Relaxed structures: I41/amd Sn(101) on P63/mmc PtSb(10-10)

6 cells of Sn(101) on 5 of PtSb(10-10), with [31-3] along [2-423]; the film is strained by +3.4% and −4.6% in the plane and +1.2% along its normal. The learned potential PET-MAD placed the film on the substrate, for up to three pairs of terminations. DFT then relaxed up to 6 Å on each side of the interface, with the rest of the substrate held and the rest of the film rigid, and the same atoms of each slab alone.

The interface (Pt40Sb40Sn60), relaxed in r2SCAN+rVV10:
140
Lattice="-8.3199 5.5203 0 -4.16 -11.0406 0 0 0 40.32" pbc="T T F"
Sb -4.16 -9.662 6.79
Sb -8.32 -4.142 6.79
Sb -4.16 -4.142 6.79
Sb -8.32 1.378 6.79
Sb -4.16 1.378 6.79
Pt -6.242 -8.294 8.003
Pt -10.406 -5.515 8.005
Pt -6.246 -5.515 8.005
Pt -2.086 -5.515 8.005
Pt -10.402 -2.774 8.003
Pt -6.242 -2.774 8.003
Pt -2.082 -2.774 8.003
Pt -6.246 0.005 8.005
Pt -2.086 0.005 8.005
Pt -6.242 2.747 8.003
Sb -8.321 -6.904 9.046
Sb -4.161 -6.904 9.046
Sb -8.321 -1.383 9.046
Sb -4.161 -1.383 9.046
Sb -8.321 4.137 9.046
Sb -10.4 -4.142 10.33
Sb -6.24 -4.142 10.33
Sb -2.08 -4.142 10.33
Sb -6.24 1.378 10.33
Sb -2.08 1.378 10.33
Pt -8.32 -8.276 11.493
Pt -4.16 -8.276 11.493
Pt -8.321 -5.525 11.49
Pt -4.161 -5.525 11.49
Pt -8.32 -2.756 11.493
Pt -4.16 -2.756 11.493
Pt -8.321 -0.004 11.49
Pt -4.161 -0.004 11.49
Pt -0.001 -0.004 11.49
Pt -8.32 2.765 11.493
Sb -6.24 -6.9 12.679
Sb -10.4 -1.38 12.679
Sb -6.24 -1.38 12.679
Sb -2.08 -1.38 12.679
Sb -6.24 4.14 12.679
Sb -4.16 -9.661 13.88
Sb -8.32 -4.14 13.88
Sb -4.16 -4.14 13.88
Sb -8.32 1.38 13.88
Sb -4.16 1.38 13.88
Pt -6.242 -8.271 15.069
Pt -10.394 -5.536 15.06
Pt -6.236 -5.516 15.099
Pt -2.087 -5.522 15.071
Pt -10.397 -2.764 15.068
Pt -6.244 -2.756 15.068
Pt -2.068 -2.757 15.079
Pt -6.244 0.001 15.065
Pt -2.069 0.004 15.075
Pt -6.226 2.759 15.095
Sb -8.325 -1.364 16.248
Sb -4.155 -1.391 16.223
Sb -8.314 -6.9 16.299
Sb -4.157 -6.91 16.273
Sb -8.31 4.138 16.265
Sb -10.398 -4.187 17.434
Sb -6.207 -9.626 17.464
Sb -6.246 -4.139 17.48
Sb -2.071 -4.148 17.465
Sb -6.224 1.393 17.471
Pt -12.434 -5.531 18.649
Pt -8.343 -2.765 18.579
Pt -4.144 -2.771 18.621
Pt -4.122 0 18.557
Pt -8.3 2.749 18.643
Pt -8.272 -8.278 18.707
Pt -4.17 -8.284 18.656
Pt -8.328 -5.521 18.715
Pt -4.143 -5.525 18.667
Pt -8.33 0.005 18.674
Sb -6.236 -1.376 19.737
Sb -10.397 -1.422 19.806
Sb -2.078 -1.325 19.762
Sb -6.218 -6.83 19.903
Sb -6.202 4.027 19.934
Sn -11.969 -4.238 21.033
Sn -8.89 -4.072 21.001
Sn -3.931 1.26 20.998
Sn -4.184 -4.128 21.07
Sn -8.448 1.452 21.104
Sn -6.548 -2.85 22.402
Sn -5.922 -8.457 22.493
Sn -6.181 0.243 22.536
Sn -2.815 -1.808 22.607
Sn -10.442 -0.319 22.575
Sn -8.099 4.156 22.611
Sn -8.351 -6.425 22.828
Sn -8.563 -1.93 24.648
Sn -4.2 -0.167 24.804
Sn -6.249 3.479 24.842
Sn -4.097 -9.325 24.875
Sn -6.27 -5.587 24.865
Sn -2.067 -3.743 24.905
Sn -9.575 -4.661 25.236
Sn -7.497 -8.394 25.294
Sn -3.481 -6.466 25.316
Sn -7.574 0.826 25.315
Sn -5.584 -2.753 25.406
Sn -1.276 -0.877 25.389
Sn -5.582 -8.955 27.565
Sn -7.662 -5.275 27.565
Sn -3.502 -3.435 27.565
Sn -9.742 -1.594 27.565
Sn -5.582 0.246 27.565
Sn -7.662 3.926 27.565
Sn -4.808 -6.1 28.158
Sn -11.048 -4.26 28.158
Sn -6.888 -2.42 28.158
Sn -2.728 -0.58 28.158
Sn -8.968 1.26 28.158
Sn -4.808 3.1 28.158
Sn -7.092 -8.541 30.558
Sn -2.932 -6.701 30.558
Sn -9.172 -4.861 30.558
Sn -5.012 -3.021 30.558
Sn -0.852 -1.181 30.558
Sn -7.092 0.659 30.558
Sn -4.183 -9.389 30.876
Sn -6.263 -5.709 30.876
Sn -2.103 -3.869 30.876
Sn -8.343 -2.029 30.876
Sn -4.183 -0.189 30.876
Sn -6.263 3.491 30.876
Sn -4.461 -6.247 33.271
Sn -10.701 -4.406 33.271
Sn -6.541 -2.566 33.271
Sn -2.381 -0.726 33.271
Sn -8.621 1.114 33.271
Sn -4.461 2.954 33.271
Sn -5.715 -8.937 33.539
Sn -7.795 -5.257 33.539
Sn -3.635 -3.417 33.539
Sn -9.875 -1.577 33.539
Sn -5.715 0.263 33.539
Sn -7.795 3.944 33.539

The strained slab of I41/amd Sn(101) alone (Sn60), relaxed in r2SCAN+rVV10:
60
Lattice="-8.3199 5.5203 0 -4.16 -11.0406 0 0 0 25.6" pbc="T T F"
Sn -4.657 -6.124 7.211
Sn -10.897 -4.284 7.211
Sn -6.737 -2.444 7.211
Sn -2.577 -0.604 7.211
Sn -8.817 1.236 7.211
Sn -4.657 3.076 7.211
Sn -5.964 -8.793 7.448
Sn -8.044 -5.113 7.448
Sn -3.884 -3.273 7.448
Sn -10.124 -1.432 7.448
Sn -5.964 0.408 7.448
Sn -8.044 4.088 7.448
Sn -4.163 -9.328 9.789
Sn -6.243 -5.647 9.789
Sn -2.083 -3.807 9.789
Sn -8.323 -1.967 9.789
Sn -4.163 -0.127 9.789
Sn -6.243 3.553 9.789
Sn -7.469 -8.351 10.145
Sn -3.309 -6.511 10.145
Sn -9.549 -4.671 10.145
Sn -5.389 -2.831 10.145
Sn -1.229 -0.991 10.145
Sn -7.469 0.849 10.145
Sn -5.56 -8.956 12.499
Sn -7.64 -5.276 12.499
Sn -3.48 -3.436 12.499
Sn -9.72 -1.596 12.499
Sn -5.56 0.244 12.499
Sn -7.64 3.924 12.499
Sn -4.786 -6.102 13.092
Sn -11.026 -4.262 13.092
Sn -6.866 -2.421 13.092
Sn -2.706 -0.581 13.092
Sn -8.946 1.259 13.092
Sn -4.786 3.099 13.092
Sn -7.07 -8.542 15.492
Sn -2.91 -6.702 15.492
Sn -9.15 -4.862 15.492
Sn -4.99 -3.022 15.492
Sn -0.83 -1.182 15.492
Sn -7.07 0.658 15.492
Sn -4.161 -9.391 15.81
Sn -6.241 -5.711 15.81
Sn -2.081 -3.87 15.81
Sn -8.321 -2.03 15.81
Sn -4.161 -0.19 15.81
Sn -6.241 3.49 15.81
Sn -8.599 -8.088 18.205
Sn -4.439 -6.248 18.205
Sn -10.679 -4.408 18.205
Sn -6.519 -2.568 18.205
Sn -2.359 -0.728 18.205
Sn -8.599 1.113 18.205
Sn -5.692 -8.939 18.473
Sn -7.772 -5.258 18.473
Sn -3.612 -3.418 18.473
Sn -9.852 -1.578 18.473
Sn -5.692 0.262 18.473
Sn -7.772 3.942 18.473
